Relaxed point defects in CuInMgHgTe4 (I-4)

Each is one defect in a periodic cell, named by the atoms that it adds and removes. Nearby atoms may have rearranged, and its site needn't be the most stable one. Unless it was free, the lattice is the bulk crystal's, which may come from another functional.

One interstitial H atom (Cu6HHg6In6Mg6Te24, charge +1), loosely relaxed in r2SCAN:
49
Lattice="3.1737 -9.5212 -6.4353 3.1737 9.5212 -6.4353 9.5212 -3.1737 6.4353" pbc="T T T"
Mg 6.354 -3.19 -9.68
Mg 6.251 3.274 -9.571
Hg 9.69 -0.206 -9.483
Te 4.67 -4.605 -7.968
Te 7.966 -1.749 -7.922
Te 4.671 1.699 -7.946
In 6.458 -6.22 -6.541
Cu 9.529 -3.178 -6.43
In 6.346 0.02 -6.411
In 12.683 0.011 -6.396
Cu 9.513 3.173 -6.438
In 6.331 6.326 -6.407
H 3.857 -8.67 -5.811
Te 8.079 -4.652 -4.88
Te 14.345 -4.713 -4.877
Te 4.637 -1.659 -4.918
Te 10.972 -1.662 -4.92
Te 8.068 1.669 -4.914
Te 4.63 4.657 -4.914
Te 4.904 -7.794 -4.676
Mg 9.539 -6.357 -3.226
Hg 6.335 -3.139 -3.202
Hg 12.646 -3.148 -3.194
Mg 3.18 0.015 -3.239
Mg 9.519 0.002 -3.221
Hg 6.368 3.174 -3.221
Hg 12.641 3.158 -3.231
Mg 9.516 6.324 -3.229
Te 11.15 -11.179 -1.562
Te 1.54 -1.493 -1.557
Te 7.876 -7.796 -1.507
Te 4.839 -4.865 -1.507
Te 11.169 -4.884 -1.515
Te 7.867 -1.455 -1.52
Te 4.845 1.46 -1.53
Te 11.175 1.456 -1.516
Te 7.856 4.887 -1.521
Cu 12.406 6.069 -0.272
Cu 12.691 -6.322 0.005
In 9.512 -3.172 0.002
Cu 6.362 0.004 -0.01
Cu 12.686 -0.004 -0.004
In 9.495 3.155 -0.017
Te 11.225 -7.829 1.512
Te 7.799 -4.84 1.505
Te 4.91 -1.526 1.49
Te 11.233 -1.514 1.509
Te 7.808 1.498 1.517
Hg 9.564 0.015 3.183

One interstitial H atom (Cu16HHg16In16Mg16Te64, charge -1), relaxed in r2SCAN:
129
Lattice="12.6949 12.6949 0 -12.6949 12.6949 0 0 12.6949 12.8707" pbc="T T T"
In 3.192 9.524 0.009
Cu 0.008 12.693 0
In -3.166 15.862 0.003
In 3.173 15.854 -0.001
Cu 0.002 19.053 0.002
In -3.148 22.241 0.008
In 9.751 15.709 0.231
Cu 11.922 13.632 0.799
Te -1.415 5.03 1.496
Te -4.889 7.853 1.519
Te 1.52 7.866 1.55
Te -7.757 11.132 1.481
Te -1.453 11.173 1.509
Te 4.903 11.182 1.524
Te -11.022 14.162 1.515
Te -4.866 14.198 1.53
Te 1.467 14.201 1.533
Te -7.769 17.55 1.512
Te -1.452 17.527 1.518
Te 4.884 17.52 1.52
Te -4.862 20.565 1.523
Te 1.475 20.562 1.524
Te 7.783 14.167 1.571
Te -1.497 23.931 1.559
H 11.077 14.604 1.731
Mg 12.408 15.583 2.883
Hg -3.169 6.374 3.239
Mg -6.329 9.506 3.222
Mg 0.005 9.511 3.211
Hg -3.155 12.667 3.224
Hg 3.177 12.669 3.226
Mg -6.336 15.867 3.209
Mg 0.005 15.868 3.223
Mg 6.347 15.866 3.224
Hg -3.171 19.021 3.224
Hg 3.17 19.027 3.212
Mg -6.389 22.163 3.227
Mg 0.002 22.248 3.195
Hg -9.587 18.865 3.273
Hg -3.287 25.289 3.329
Hg 3.304 25.286 3.263
Te -11.191 17.141 4.791
Te -1.636 8.059 4.933
Te -4.675 10.973 4.922
Te 1.657 10.976 4.919
Te -7.985 14.407 4.925
Te -1.651 14.399 4.916
Te 4.69 14.397 4.92
Te -4.684 17.324 4.919
Te 1.662 17.33 4.924
Te 8.019 17.333 4.914
Te -8.054 20.679 4.899
Te 4.693 20.747 4.913
Te -1.654 20.765 4.903
Te 1.666 23.671 4.925
Te -4.771 23.579 5.002
Te -1.711 27.046 4.962
Cu -3.151 9.517 6.444
In -6.327 12.696 6.441
Cu -9.578 15.877 6.377
Cu -3.162 15.863 6.435
Cu 3.185 15.866 6.436
In -12.671 18.955 6.365
In -6.369 19.013 6.443
In -0.004 19.05 6.431
In 6.354 19.035 6.433
Cu -9.525 22.183 6.424
Cu 3.187 22.213 6.438
In -0.006 25.38 6.446
In 0 12.685 6.451
Cu -3.174 22.161 6.477
In -6.386 25.366 6.471
Cu -3.175 28.561 6.451
Te 1.748 14.334 7.948
Te -8.069 17.329 7.943
Te -10.986 20.644 7.909
Te 1.725 20.701 7.947
Te 8.072 20.699 7.947
Te -4.641 27.034 7.948
Te 1.721 27.039 7.948
Te -1.679 11.005 7.976
Te -4.632 14.364 7.955
Te -1.703 17.388 7.956
Te 4.652 17.378 7.964
Te -4.634 20.643 7.978
Te -8.086 23.694 7.984
Te -1.711 23.715 7.965
Te 4.653 23.729 7.959
Te -1.708 30.071 7.965
Hg 0.061 15.891 9.614
Mg -9.516 19.015 9.631
Mg 3.185 19.045 9.65
Hg 0.016 22.211 9.643
Mg 9.512 25.37 9.628
Hg 0.013 28.546 9.644
Hg -6.286 15.921 9.707
Mg -3.212 18.97 9.71
Hg -12.576 22.211 9.67
Hg -6.348 22.168 9.657
Hg 6.369 22.204 9.653
Mg -9.565 25.32 9.704
Mg -3.172 25.382 9.652
Mg 3.181 25.386 9.653
Hg -6.329 28.538 9.656
Mg -3.154 31.748 9.659
Te -1.488 14.162 11.237
Te -1.515 20.521 11.312
Te 4.845 20.511 11.346
Te -4.829 23.912 11.342
Te -7.841 26.83 11.324
Te 4.835 26.858 11.339
Te -4.822 30.272 11.348
Te -1.5 33.218 11.345
Te 1.538 17.595 11.357
Te -7.841 20.446 11.351
Te -11.218 23.923 11.438
Te 1.524 23.924 11.353
Te 7.859 23.935 11.356
Te -1.51 26.846 11.35
Te 1.511 30.271 11.355
Te -4.747 17.474 11.468
Cu 0.062 19.147 12.829
In -9.51 22.195 12.819
In -9.455 28.579 12.847
Cu 6.374 19.06 12.863
In -3.171 22.2 12.869
Cu -6.327 25.39 12.862
Cu 6.338 25.398 12.869
Cu 6.389 31.676 12.857

One interstitial H atom (Cu16HHg16In16Mg16Te64, atomic moments summing to 0.7 μB), relaxed in r2SCAN:
129
Lattice="12.6949 12.6949 0 -12.6949 12.6949 0 0 12.6949 12.8707" pbc="T T T"
Cu 0.013 6.376 0
In -3.17 9.513 0.005
In 3.171 9.528 0.009
Cu -0.001 12.704 0.004
Cu 6.344 12.718 0.009
In -3.176 15.87 0.002
In 3.161 15.873 0.004
Cu -0.007 19.053 0.004
Cu 6.315 19.075 0.003
Cu 12.413 13.19 0.441
H 11.669 14.175 1.428
Te -1.47 4.864 1.485
Te -4.869 7.847 1.528
Te 1.471 7.87 1.54
Te -7.739 11.129 1.474
Te -1.462 11.188 1.514
Te 4.885 11.197 1.518
Te -4.877 14.21 1.532
Te 1.459 14.213 1.535
Te 7.814 14.22 1.535
Te -1.464 17.537 1.518
Te 4.881 17.537 1.515
Te -7.769 17.586 1.534
Te -4.88 20.574 1.544
Te 1.461 20.555 1.535
Te -10.895 14.223 1.596
Te -1.525 23.858 1.577
Mg 12.587 15.655 2.991
Mg -0.007 9.529 3.222
Mg 6.306 9.513 3.23
Hg -3.165 12.685 3.227
Hg 3.171 12.687 3.229
Mg -6.345 15.873 3.217
Mg -0.005 15.879 3.222
Mg 6.343 15.875 3.22
Hg -3.175 19.031 3.226
Hg 3.179 19.033 3.225
Hg 9.534 19.041 3.245
Mg -0.005 22.206 3.225
Mg 6.376 22.189 3.233
Hg -9.584 18.968 3.267
Hg 3.376 25.216 3.328
Hg -3.239 25.361 3.284
Te -11.161 17.243 4.835
Te -1.662 8.071 4.929
Te -4.689 10.995 4.927
Te 1.647 10.996 4.926
Te -7.995 14.425 4.95
Te -1.669 14.422 4.922
Te 4.682 14.415 4.923
Te -4.699 17.341 4.925
Te 1.656 17.339 4.924
Te 8.011 17.332 4.92
Te -8.059 20.742 4.921
Te -1.673 20.762 4.926
Te 4.693 20.751 4.925
Te 1.659 23.657 4.931
Te -1.674 27.085 4.922
Te -4.748 23.654 4.959
Cu -3.173 9.534 6.447
In -0.014 12.706 6.445
Cu -9.591 15.896 6.394
Cu -3.178 15.885 6.443
Cu 3.175 15.879 6.441
In -12.691 19.016 6.415
In -6.38 19.044 6.435
In -0.005 19.05 6.438
In 6.353 19.037 6.447
Cu -3.187 22.216 6.449
In -0.008 25.383 6.44
Cu -3.165 28.568 6.436
Cu 3.151 9.53 6.455
In 6.304 12.69 6.473
Cu 3.188 22.208 6.452
In 6.356 25.4 6.461
Te -8.11 17.387 7.939
Te -4.623 27.043 7.936
Te 1.704 27.054 7.947
Te -1.706 11.039 7.975
Te -4.638 14.381 7.965
Te 1.722 14.359 7.953
Te -1.716 17.402 7.965
Te 4.641 17.385 7.972
Te -11.021 20.722 7.963
Te -4.66 20.705 7.951
Te 1.714 20.705 7.956
Te 8.061 20.713 7.955
Te -8.108 23.738 8.005
Te -1.708 23.721 7.966
Te 4.64 23.734 7.971
Te -1.713 30.08 7.966
Hg 0.04 15.904 9.625
Mg -9.547 19.061 9.648
Mg 9.502 25.39 9.644
Hg -6.309 28.562 9.634
Hg 6.31 28.578 9.639
Mg -3.193 19.058 9.657
Mg 3.18 19.057 9.658
Mg 9.527 19.054 9.654
Hg -6.369 22.204 9.659
Hg 0.009 22.211 9.662
Hg 6.356 22.214 9.664
Hg -12.656 22.283 9.722
Mg -9.596 25.377 9.722
Mg -3.17 25.392 9.651
Mg 3.169 25.401 9.654
Hg -0.004 28.556 9.654
Te -1.565 14.244 11.299
Te -4.889 17.619 11.336
Te -1.511 20.508 11.344
Te -4.826 23.917 11.344
Te -7.82 26.845 11.311
Te -1.51 33.214 11.349
Te 1.529 17.595 11.365
Te -7.911 20.538 11.363
Te 4.837 20.519 11.357
Te 1.51 23.938 11.356
Te 7.855 23.943 11.363
Te -1.518 26.855 11.354
Te 4.827 26.864 11.353
Te -4.831 30.288 11.353
Te 1.5 30.283 11.354
Te -11.316 24.064 11.507
In -9.397 28.627 12.814
In -3.214 15.917 12.868
Cu 6.371 19.075 12.869
In 9.512 22.209 12.865
Cu -6.318 25.399 12.857
In 3.106 34.956 12.858
